Relaxed surfaces of K3BiO3 (I-43m)

Miller indices refer to the conventional cell with roughly a = 10.7 Å. A slab's termination, or an adsorbate's site, needn't be the most stable one. Unless it was free, the lattice is the bulk crystal's, which may come from another functional.

A (310) slab (16 Bi, 48 K and 48 O atoms), relaxed in r2SCAN with the first 60 atoms held:
112
Lattice="10.6916 0 0 -5.3458 16.9049 0 0 0 31.0312" pbc="T T F"
O 3.645 8.549 12.005
O 3.933 16.535 12.011
K 1.299 0.209 12.084
K 6.474 8.405 12.077
O -1.413 16.717 12.375
O 6.759 11.031 12.529
K 4.047 2.566 12.689
O 1.413 10.667 12.711
K 9.393 2.35 12.797
K -1.299 11.174 13
O 1.413 2.857 13.087
K 4.047 10.958 13.108
O 6.759 2.493 13.269
O 3.933 13.712 13.423
K 6.474 5.119 13.72
K 1.299 13.314 13.714
O 3.645 4.974 13.793
O -1.413 13.894 13.786
Bi 1.582 4.761 13.899
K -4.047 13.423 13.93
Bi -1.582 15.905 14.279
K 4.218 7.584 14.542
O -3.645 16.011 14.492
K 4.218 16.083 14.637
O 7.047 7.656 14.686
Bi -1.582 7.762 14.899
K 6.645 10.244 15.249
Bi 6.927 2.001 15.279
O 8.991 1.787 15.386
O -1.413 9.773 15.392
K 1.128 1.643 15.458
K 1.299 10.352 15.465
O 3.933 9.955 15.756
O 1.413 4.269 15.91
O 6.759 3.905 16.092
K 4.047 12.709 16.07
K -1.299 12.493 16.178
K 4.047 4.412 16.381
K -1.299 4.196 16.489
O 1.413 13 16.468
O -3.933 12.636 16.65
O -1.413 6.95 16.804
K 6.645 6.552 17.095
K -4.218 15.262 17.101
O 3.933 7.132 17.167
O 3.645 15.117 17.174
K 1.299 6.661 17.311
Bi 1.582 14.904 17.28
Bi 3.764 9.143 17.66
K 9.563 0.822 17.923
O 1.701 9.249 17.873
K -1.128 9.321 18.018
O 1.701 0.894 18.067
Bi 3.764 1 18.28
K 1.299 3.482 18.63
Bi -3.764 12.144 18.66
O 3.933 3.011 18.773
K 6.645 3.59 18.846
K 1.128 11.786 18.839
O -1.701 11.93 18.767
K -0.755 4.351 7.894
O 1.724 4.545 8.168
Bi 3.777 4.534 8.187
K 1.373 7.097 8.447
O 4.035 6.535 8.695
K 6.697 7.139 8.717
O -1.376 6.651 8.986
K -1.24 9.369 9.273
K 4.094 9.086 9.416
O 6.816 9.609 9.737
O 1.472 9.35 9.894
O 4.032 3.694 10.071
K 1.365 3.362 10.429
O 9.315 3.878 10.4
K 1.033 11.905 10.353
Bi 6.975 11.521 10.513
O -1.655 11.744 10.459
K 6.678 3.401 10.596
Bi -1.559 5.873 10.902
O 7.063 5.934 11.094
K -1.022 14.37 11.165
K 4.251 5.995 11.286
O 1.666 14.415 11.359
Bi 3.731 14.536 11.513
K 6.617 0.074 11.93
Bi 1.589 8.78 11.88
O 9.289 3.13 19.178
O 1.438 14.365 19.275
K -1.274 5.817 19.422
O -3.939 14.065 19.437
K 4.086 5.711 19.517
O 6.788 6.164 19.83
K 4.048 14.629 19.777
K -1.291 14.313 19.878
O 1.463 5.798 20.016
O 3.912 0.175 20.174
K -4.032 16.567 20.421
O 9.265 0.277 20.497
K 1.045 8.347 20.458
O -1.553 8.115 20.61
Bi 7.077 8.026 20.732
K 1.257 16.703 20.682
Bi 9.072 2.26 21.057
O 7.01 2.381 21.187
K 4.34 2.494 21.38
Bi 1.715 5.32 22.031
O 3.777 5.097 22.079
K 6.462 4.886 22.171
O 6.941 7.391 22.688
O 1.61 7.243 22.753
K -1.119 7.682 23.129
K 4.249 7.376 23.26

A (210) slab (20 Bi, 60 K and 60 O atoms), relaxed in r2SCAN with the first 84 atoms held:
140
Lattice="10.6916 0 0 0 23.9071 0 0 0 31.3529" pbc="T T F"
O 9.278 9.197 12.473
K 9.393 14.772 12.638
K 4.047 15.002 12.561
K 9.563 2.972 12.714
K 6.645 8.762 12.705
O 3.645 21.022 12.73
Bi 1.582 21.248 12.655
K 6.474 20.869 12.781
O 1.701 3.023 12.867
K 1.299 8.839 12.934
O 3.933 9.325 12.859
O 1.413 15.233 12.996
Bi 3.764 3.098 13.093
O 6.759 14.848 13.125
Bi 3.764 11.246 13.631
O 6.759 23.404 13.6
O 1.413 23.018 13.728
K 1.299 5.506 13.79
O 3.933 5.019 13.866
O 1.701 11.322 13.857
K 6.474 17.383 13.943
K 6.645 5.582 14.02
K 9.563 11.373 14.01
O 3.645 17.23 13.994
Bi 1.582 17.004 14.07
K 9.393 23.479 14.086
K 4.047 23.25 14.163
O 9.278 5.148 14.251
O 3.933 2.025 14.864
K 4.047 7.6 15.029
K 9.393 7.83 14.952
Bi 6.927 14.076 15.046
K 1.299 1.59 15.095
O 8.991 13.849 15.121
K 4.218 19.707 15.105
O 9.278 2.153 15.25
K 1.128 13.696 15.172
K 6.645 1.666 15.325
O 7.047 19.758 15.258
O 6.759 8.061 15.387
O 1.413 7.675 15.515
Bi 9.11 19.833 15.484
Bi 9.11 4.074 16.022
O 1.413 16.232 15.99
O 6.759 15.846 16.119
O 7.047 4.149 16.248
K 6.645 22.241 16.181
K 1.128 10.211 16.334
O 9.278 21.754 16.256
K 4.218 4.2 16.401
O 8.991 10.058 16.385
K 1.299 22.317 16.41
Bi 6.927 9.832 16.46
K 4.047 16.307 16.477
K 9.393 16.078 16.554
O 3.933 21.883 16.642
K 4.047 0.657 17.343
O 9.278 18.76 17.254
K 9.393 0.428 17.419
Bi 1.582 6.903 17.436
O 3.645 6.677 17.512
K 9.563 12.535 17.496
K 6.645 18.325 17.486
K 6.474 6.524 17.563
O 1.701 12.586 17.649
O 3.933 18.888 17.64
K 1.299 18.401 17.716
O 1.413 0.889 17.777
O 6.759 0.503 17.906
Bi 3.764 12.661 17.875
O 6.759 9.059 18.381
Bi 3.764 20.809 18.412
O 1.413 8.674 18.51
O 3.933 14.582 18.647
K 1.299 15.069 18.572
O 1.701 20.884 18.638
K 6.474 3.039 18.725
O 3.645 2.885 18.776
K 6.645 15.145 18.801
K 9.563 20.935 18.791
Bi 1.582 2.659 18.851
K 4.047 8.905 18.944
K 9.393 9.135 18.868
O 9.278 14.71 19.033
K 4.247 5.625 7.807
K 9.577 5.293 7.9
O 1.609 5.688 8.323
O 6.945 5.521 8.364
K 6.467 7.928 9.232
Bi 1.715 7.49 9.309
O 3.777 7.718 9.294
K 9.513 22.231 10.132
Bi 7.068 4.612 10.209
O 9.131 4.484 10.326
K 4.109 21.822 10.331
K 1.057 4.261 10.438
K 4.346 10.195 10.352
O 7.03 10.261 10.559
Bi 9.09 10.347 10.736
O 6.878 22.291 10.692
O 1.472 22.1 10.777
O 1.462 6.731 11.235
O 6.786 6.328 11.364
K 6.619 12.753 11.413
Bi 7.005 0.206 11.648
O 9.068 0.39 11.646
K 1.021 0.611 11.617
O 9.278 12.242 11.556
K 4.086 6.752 11.745
K 1.305 12.873 11.697
K 9.417 6.602 11.824
O 3.909 12.319 11.867
O 3.909 11.631 19.658
K 4.245 5.314 19.847
K 1.288 11.141 19.802
Bi 6.961 23.645 19.836
K 1.035 23.238 19.93
O 9.022 23.411 19.856
O 7.06 5.342 20.047
K 6.659 11.183 20.029
O 9.332 11.707 19.973
Bi 9.13 5.377 20.251
O 1.45 1.821 20.737
O 7.007 13.6 20.814
Bi 9.063 13.605 20.777
O 6.804 1.52 20.872
K 6.675 7.769 20.904
O 9.308 7.28 21.029
K 1.357 7.822 21.077
K 4.52 13.723 21.094
K 4.077 1.994 21.258
K 9.445 1.691 21.36
O 4.028 7.422 21.374
O 9.306 4.338 22.038
K 6.688 3.816 22.233
O 4.027 4.416 22.337
K 1.363 3.828 22.502
O 1.717 6.313 23.135
Bi 3.77 6.325 23.121
K 9.931 6.462 23.442
